Relaxed surfaces of AgAsO3 (Fd-3m)

Miller indices refer to the conventional cell with roughly a = 9.7 Å. A slab's termination, or an adsorbate's site, needn't be the most stable one. Unless it was free, the lattice is the bulk crystal's, which may come from another functional.

A (331) slab (20 Ag, 20 As and 60 O atoms), relaxed in r2SCAN with the first 40 atoms held:
100
Lattice="6.8364 0 0 3.4182 14.8996 0 0 0 25.4172" pbc="T T F"
O 1.709 6.155 10.768
As 3.418 5.489 10.925
As 6.836 5.489 10.925
Ag 5.127 12.939 10.925
As 8.545 12.939 10.925
O 5.127 4.824 11.082
O 1.709 2.471 11.636
O 3.047 11.848 11.563
O 7.207 11.848 11.563
O 3.789 6.973 11.95
O 6.465 6.973 11.95
Ag 3.418 0.784 12.034
Ag 6.836 0.784 12.034
As 5.127 8.234 12.034
Ag 8.545 8.234 12.034
O 3.789 9.495 12.118
O 6.465 9.495 12.118
O 8.545 13.997 12.431
O 3.047 4.62 12.504
O 7.207 4.62 12.504
O 5.127 11.644 12.986
As 1.709 3.529 13.143
Ag 5.127 3.529 13.143
As 3.418 10.979 13.143
As 6.836 10.979 13.143
O 8.545 10.313 13.3
O 3.047 2.438 13.781
O 7.207 2.438 13.781
O 5.127 7.961 13.854
O 3.047 12.462 14.168
O 7.207 12.462 14.168
O 3.789 0.085 14.336
O 6.465 0.085 14.336
Ag 3.418 6.273 14.252
Ag 6.836 6.273 14.252
Ag 5.127 13.723 14.252
As 8.545 13.723 14.252
O 1.709 4.586 14.649
O 3.789 10.109 14.722
O 6.465 10.109 14.722
O 8.693 11.438 6.801
O 5.118 6.111 7.288
O 3.265 14.125 7.301
Ag 4.064 11.914 7.451
O 7.298 13.789 7.522
Ag 3.373 4.88 7.589
Ag 6.9 4.884 7.574
As 7.619 12.112 7.84
O 1.728 3.461 7.915
O 6.471 8.326 7.97
O 3.834 8.407 7.975
Ag 8.577 7.945 8.116
O 6.146 11.402 8.191
As 5.126 7.346 8.621
As 6.813 0.044 8.722
O 5.058 0.795 8.665
As 3.463 0.04 8.855
O 5.222 14.361 8.865
O 7.197 1.631 9.352
O 6.489 6.325 9.404
O 3.745 6.351 9.391
O 8.586 11.99 9.366
O 3.016 1.644 9.495
Ag 3.296 9.968 9.548
As 1.712 2.935 9.63
Ag 7.012 9.726 9.693
O 3.11 3.995 9.974
O 7.139 3.97 9.972
O 5.11 8.496 10.232
O 7.212 14.043 10.339
O 9.909 14.067 10.267
Ag 5.139 2.559 10.358
Ag 8.527 8.634 14.938
O 5.138 2.27 15.224
As 5.163 9.157 15.28
As 6.824 1.509 15.429
As 3.434 1.576 15.375
O 1.749 0.921 15.512
O 6.31 7.847 15.994
O 8.527 13.327 16.053
O 2.983 7.369 16.249
O 3.066 3.083 16.365
As 1.648 4.148 16.353
O 7.036 5.443 16.419
Ag 3.408 11.841 16.55
O 7.247 3.003 16.599
O 6.438 0.668 16.877
O 4.883 9.702 16.889
O 3.8 0.805 17.031
Ag 5.036 3.959 17.188
Ag 5.981 11.479 17.285
As 6.493 6.782 17.35
As 7.986 14.212 17.467
Ag 4.617 14.325 17.533
O 2.435 5.071 17.605
As 2.782 6.89 17.879
O 6.532 13.374 17.935
O 5.159 6.25 18.145
O 7.795 7.407 18.225
O 9.079 13.885 18.647

A (331) slab (20 Ag, 20 As and 60 O atoms), relaxed in r2SCAN with the first 40 atoms held:
100
Lattice="6.8364 0 0 3.4182 14.8996 0 0 0 25.4901" pbc="T T F"
O 5.127 11.644 10.841
As 1.709 3.529 10.998
Ag 5.127 3.529 10.998
As 3.418 10.979 10.998
As 6.836 10.979 10.998
O 8.545 10.313 11.154
O 3.047 2.438 11.636
O 7.207 2.438 11.636
O 5.127 7.961 11.709
O 3.047 12.462 12.023
O 7.207 12.462 12.023
Ag 3.418 6.273 12.107
Ag 6.836 6.273 12.107
Ag 5.127 13.723 12.107
As 8.545 13.723 12.107
O 3.789 0.085 12.191
O 6.465 0.085 12.191
O 1.709 4.586 12.504
O 3.789 10.109 12.577
O 6.465 10.109 12.577
O 5.127 2.234 13.059
As 3.418 1.568 13.216
As 6.836 1.568 13.216
As 5.127 9.018 13.216
Ag 8.545 9.018 13.216
O 1.709 0.903 13.372
O 3.789 7.927 13.854
O 6.465 7.927 13.854
O 8.545 13.45 13.927
O 3.047 3.052 14.241
O 7.207 3.052 14.241
As 1.709 4.313 14.325
Ag 5.127 4.313 14.325
Ag 3.418 11.763 14.325
Ag 6.836 11.763 14.325
O 3.047 5.574 14.409
O 7.207 5.574 14.409
O 5.127 10.076 14.722
O 3.789 0.699 14.795
O 6.465 0.699 14.795
O 2.167 2.15 6.749
O 6.402 6.621 7.339
O 8.634 11.271 7.34
Ag 3.258 0.511 7.384
Ag 4.776 3.116 7.514
O 7.34 4.286 7.515
O 3.241 4.592 7.49
Ag 6.953 9.919 7.633
Ag 3.534 10.057 7.724
O 7.205 13.487 7.777
O 6.492 1.863 7.909
As 1.125 2.756 7.898
O 9.771 13.718 7.983
O 5.176 8.74 8.085
Ag 5.061 13.148 8.326
As 8.515 12.578 8.558
As 6.893 5.695 8.662
O 1.8 6.302 8.739
As 3.434 5.509 8.892
O 5.219 4.871 9.011
Ag 6.065 0.477 9.382
O 1.869 2.507 9.43
O 7.163 11.75 9.427
O 3.105 11.782 9.451
O 3.879 7.042 9.625
As 5.199 8.314 9.85
O 6.501 7.008 9.902
O 3.769 9.441 10.055
O 6.539 9.468 10.071
O 7.288 4.581 10.267
Ag 8.594 8.08 10.306
O 8.462 13.884 10.301
O 3.116 4.626 10.397
Ag 5.127 14.137 15.011
O 8.573 7.713 15.319
As 8.585 14.645 15.346
O 5.154 6.418 15.53
As 3.415 6.976 15.521
As 6.85 7.044 15.451
O 9.777 13.347 16.028
O 1.694 3.942 16.136
O 6.468 12.877 16.301
O 6.503 8.595 16.412
As 5.066 9.625 16.426
Ag 8.39 9.865 16.387
Ag 3.46 2.504 16.547
O 3.558 10.93 16.564
O 3.834 8.481 16.656
O 4.903 0.272 16.961
O 3.109 6.093 16.993
O 7.148 6.255 17.032
Ag 5.979 2.057 17.363
As 3.099 12.358 17.445
Ag 4.794 4.883 17.456
As 1.238 4.866 17.626
O 5.845 10.589 17.642
As 6.25 12.4 17.933
O 6.585 3.911 18.027
O 4.447 12.978 18.246
O 8.601 11.973 18.297

A (110) slab (12 Ag, 12 As and 36 O atoms), relaxed in r2SCAN with the first 20 atoms held:
60
Lattice="6.8364 0 0 0 9.6681 0 0 0 23.3166" pbc="T T F"
O 0.371 3.626 10.618
O 3.047 3.626 10.618
O 3.789 6.043 10.618
O 6.465 6.043 10.618
As 1.709 2.417 10.989
Ag 5.127 2.417 10.989
Ag 1.709 7.251 10.989
As 5.127 7.251 10.989
O 0.371 1.209 11.36
O 3.047 1.209 11.36
O 3.789 8.46 11.36
O 6.465 8.46 11.36
As 0 0 12.698
As 3.418 0 12.698
O 5.127 0.684 12.698
O 1.709 3.101 12.698
Ag 0 4.834 12.698
Ag 3.418 4.834 12.698
O 5.127 6.567 12.698
O 1.709 8.984 12.698
O 2.146 1.587 6.641
O 5.769 8.043 6.626
O 3.194 8.359 7.498
Ag 1.357 7.229 7.56
O 6.439 1.235 7.709
As 1.062 2.159 7.715
Ag 4.647 2.357 7.742
As 4.676 7.432 7.686
O 0.399 3.736 7.793
O 3.853 5.926 7.793
O 3.039 3.615 8.002
O 6.477 6.078 8.008
Ag 3.344 0.107 9.187
As 3.427 4.797 9.209
As 0.014 4.871 9.209
Ag 0.297 9.263 9.189
O 1.696 1.685 9.313
O 5.167 4.133 9.292
O 1.752 5.536 9.284
O 5.115 8.019 9.308
Ag 1.67 6.94 13.926
O 0.292 1.221 13.997
O 3.1 1.232 13.983
Ag 5.141 2.732 13.98
O 6.537 8.433 13.988
O 3.739 8.453 13.994
As 1.686 2.242 14.478
As 5.139 7.409 14.475
O 3.739 6.099 14.806
O 0.378 3.593 14.882
O 3.075 3.555 14.879
O 6.449 6.038 14.877
As 3.297 4.888 15.973
O 1.703 1.548 16.092
O 5.126 8.091 16.09
As 0.037 4.833 16.158
Ag 3.418 9.663 16.166
Ag 6.833 9.653 16.185
O 1.749 5.485 16.422
O 4.375 4.571 17.131

A (210) slab (20 Ag, 20 As and 60 O atoms), relaxed in r2SCAN with the first 41 atoms held:
100
Lattice="9.6681 0 0 -4.8341 10.8093 0 0 0 26.8307" pbc="T T F"
O 6.043 1.01 11.218
O 3.626 0.306 11.453
Ag 0 4.324 11.524
As 4.834 4.324 11.524
As -2.417 9.728 11.524
Ag 2.417 9.728 11.524
O -3.626 8.342 11.595
O 3.626 7.638 11.829
O 4.15 2.702 12.064
O 7.935 2.702 12.064
O -1.209 8.576 12.299
O 1.209 7.872 12.534
Ag 0 1.081 12.605
As 4.834 1.081 12.605
Ag -2.417 6.486 12.605
As 2.417 6.486 12.605
O 3.626 5.099 12.676
O 6.043 4.395 12.91
O -3.101 10.269 13.145
O 0.684 10.269 13.145
O 1.209 5.334 13.38
O -1.209 4.629 13.615
Ag 2.417 3.243 13.686
As 7.251 3.243 13.686
As 0 8.647 13.686
Ag 4.834 8.647 13.686
O 6.043 1.856 13.757
O 3.626 1.152 13.991
O -0.684 7.026 14.226
O 3.101 7.026 14.226
O 8.46 2.091 14.461
O 1.209 1.387 14.695
As 2.417 0 14.766
Ag 7.251 0 14.766
As 0 5.405 14.766
Ag 4.834 5.405 14.766
O -1.209 9.423 14.838
O 1.209 8.718 15.072
O 0.684 3.783 15.307
O 6.567 3.783 15.307
O -3.626 9.657 15.542
O 2.997 4.658 7.875
Ag 4.841 5.798 7.861
Ag 4.436 2.965 8.359
O 1.052 6.406 8.647
O 6.066 1.494 8.763
O 6.094 7.174 9.044
Ag 1.996 8.474 9.043
O 8.182 3.151 9.414
Ag -2.27 5.256 9.38
As 2.223 5.274 9.401
O 3.534 6.76 9.353
Ag -0.06 10.605 9.353
As 4.823 10.764 9.384
O 1.142 3.902 9.626
Ag -0.517 7.571 9.602
O 4.257 9.091 9.692
O -1.792 9.289 9.885
As 7.017 2.131 10.15
O 3.584 4.265 10.248
O 8.283 0.638 10.278
O 5.947 3.589 10.361
As 4.921 7.46 10.382
Ag 2.247 2.237 10.552
O 1.153 0.125 10.775
O 5.526 5.931 11.117
O 1.663 5.952 11.057
Ag -2.697 7.471 15.373
As -0.019 2.179 15.811
As 2.281 7.534 15.782
O 3.652 8.869 15.844
Ag 5.208 1.565 15.938
O 1.211 6.125 15.915
O -1.146 5.545 16.273
O 3.128 0.523 16.424
O 9.002 0.548 16.376
Ag 2.704 4.099 16.432
As 7.365 4.392 16.735
O 3.514 6.317 16.728
O -1.219 2.938 16.94
O 6.046 5.78 16.853
As 4.823 9.737 16.913
O 1.206 2.268 17.287
O 4.571 3.22 17.41
O 1.614 8.093 17.422
O 5.537 8.116 17.615
As 2.183 0.948 17.804
As 4.729 6.614 17.901
Ag 7.258 1.207 18.008
O -3.695 10.449 18.131
O 3.544 9.931 18.267
O 7.004 4.018 18.421
As 5.309 3.703 18.828
As 2.502 8.642 18.762
O 3.124 1.238 19.1
O 4.779 5.352 19.168
O 3.574 7.383 19.202
Ag 5.131 0.313 19.569
O 1.495 9.285 19.891
O 5.396 2.691 20.103

A (100) slab (12 Ag, 12 As and 36 O atoms), relaxed in r2SCAN with the first 29 atoms held:
60
Lattice="6.8364 0 0 0 6.8364 0 0 0 29.5859" pbc="T T F"
As 0 0 12.034
As 3.418 0 12.034
Ag 0 3.418 12.034
Ag 3.418 3.418 12.034
O 5.127 0 12.718
O 0.371 1.338 13.243
O 3.047 1.338 13.243
O 0.371 5.498 13.243
O 3.047 5.498 13.243
O 1.709 3.418 13.767
As 1.709 1.709 14.451
Ag 5.127 1.709 14.451
As 1.709 5.127 14.451
Ag 5.127 5.127 14.451
O 1.709 0 15.135
O 0.371 2.08 15.66
O 3.047 2.08 15.66
O 0.371 4.756 15.66
O 3.047 4.756 15.66
O 5.127 3.418 16.184
Ag 0 0 16.868
Ag 3.418 0 16.868
As 0 3.418 16.868
As 3.418 3.418 16.868
O 1.709 3.418 17.552
O 3.789 2.08 18.077
O 6.465 2.08 18.077
O 3.789 4.756 18.077
O 6.465 4.756 18.077
Ag 0.288 0 8.066
Ag 3.128 0 8.066
O 3.739 2.046 8.436
O 6.513 2.046 8.435
O 3.739 4.79 8.436
O 6.513 4.79 8.435
O 5.126 0 8.91
As 5.126 1.771 9.544
As 5.126 5.065 9.544
Ag 1.708 1.987 9.638
Ag 1.708 4.849 9.638
O 5.127 3.418 10.287
O 3.792 1.344 10.85
O 6.463 1.344 10.849
O 3.792 5.492 10.85
O 6.463 5.492 10.849
O 1.709 0 11.35
O 5.109 0 18.657
Ag 1.641 1.489 19.189
Ag 1.641 5.348 19.189
As 5.117 1.777 19.294
As 5.117 5.06 19.294
O 5.111 3.418 19.971
O 3.667 1.392 20.445
O 3.667 5.444 20.445
O 6.386 1.344 20.559
O 6.386 5.493 20.559
As 3.5 0 21.451
As 6.527 0 21.752
O 2.04 0 22.142
O 4.838 0 22.49

A (110) slab (24 Ag, 24 As and 72 O atoms), relaxed in r2SCAN with the first 40 atoms held:
120
Lattice="9.6681 0 0 0 13.6728 0 0 0 23.3166" pbc="T T F"
O 6.043 0.371 10.618
O 6.043 3.047 10.618
O 3.626 3.789 10.618
O 3.626 6.465 10.618
O 6.043 7.207 10.618
O 6.043 9.883 10.618
O 3.626 10.626 10.618
O 3.626 13.302 10.618
Ag 2.417 1.709 10.989
As 7.251 1.709 10.989
As 2.417 5.127 10.989
Ag 7.251 5.127 10.989
Ag 2.417 8.545 10.989
As 7.251 8.545 10.989
As 2.417 11.964 10.989
Ag 7.251 11.964 10.989
O 8.46 0.371 11.36
O 8.46 3.047 11.36
O 1.209 3.789 11.36
O 1.209 6.465 11.36
O 8.46 7.207 11.36
O 8.46 9.883 11.36
O 1.209 10.626 11.36
O 1.209 13.302 11.36
As 0 0 12.698
Ag 4.834 0 12.698
O 0.684 1.709 12.698
O 6.567 1.709 12.698
As 0 3.418 12.698
Ag 4.834 3.418 12.698
O 3.101 5.127 12.698
O 8.984 5.127 12.698
As 0 6.836 12.698
Ag 4.834 6.836 12.698
O 0.684 8.545 12.698
O 6.567 8.545 12.698
As 0 10.255 12.698
Ag 4.834 10.255 12.698
O 3.101 11.964 12.698
O 8.984 11.964 12.698
O 8.149 8.019 6.594
O 1.285 12.493 6.64
O 8.203 1.001 6.696
O 1.102 4.632 6.848
Ag 9.347 6.308 6.862
Ag 8.366 12.506 6.941
Ag 0.507 2.435 7.072
O 8.132 3.416 7.322
O 1.601 6.977 7.316
Ag 7.09 5.197 7.628
O 8.651 10.451 7.592
Ag 2.628 8.723 7.657
As 7.174 1.875 7.758
O 5.789 2.991 7.769
As 2.388 5.36 7.803
O 3.811 6.378 7.817
As 7.61 9.096 7.771
O 6.052 9.788 7.789
O 3.749 13.266 7.833
O 3.376 3.837 7.932
O 3.63 10.493 7.948
As 2.043 13.128 7.942
O 6.124 0.412 7.966
O 6.185 7.038 8.012
O 1.376 0.911 8.49
As 4.88 0.013 9.199
As 4.666 3.38 9.17
As 4.939 6.796 9.206
Ag 0.503 9.916 9.193
As 4.845 10.286 9.166
O 5.551 11.958 9.233
O 4.104 1.695 9.301
O 7.984 1.737 9.314
Ag 9.31 4.02 9.316
O 5.485 5.017 9.291
O 4.224 8.478 9.27
O 8.076 8.495 9.324
O 1.717 11.979 9.279
O 1.63 5.205 9.355
Ag 9.224 13.238 9.374
Ag 2.747 1.697 13.944
Ag 6.942 5.169 13.919
Ag 6.936 12 13.923
O 8.43 0.296 13.985
O 8.451 3.093 13.991
O 1.23 3.732 13.992
O 1.22 6.543 14.01
O 8.44 7.135 14.009
Ag 2.726 8.529 13.979
O 8.452 9.936 14
O 1.231 10.576 13.983
O 1.222 13.383 13.998
As 7.405 1.696 14.47
As 2.241 5.147 14.477
As 7.411 8.533 14.474
As 2.243 11.988 14.476
O 6.104 3.095 14.811
O 6.096 9.934 14.807
O 6.038 0.385 14.88
O 3.559 3.76 14.88
O 3.593 6.456 14.886
O 6.039 7.226 14.881
O 3.55 10.598 14.884
O 3.589 13.293 14.888
As 4.89 3.538 15.974
As 4.886 10.374 15.974
O 8.1 1.706 16.086
O 1.546 5.127 16.096
O 8.094 8.556 16.096
O 1.537 11.969 16.09
Ag 9.651 0.002 16.177
Ag 9.667 3.412 16.158
As 4.833 6.797 16.16
Ag 9.655 6.84 16.18
Ag 9.657 10.259 16.16
As 4.831 13.634 16.161
O 5.489 5.087 16.421
O 5.481 11.922 16.427
O 4.574 2.464 17.136
O 4.566 9.296 17.132
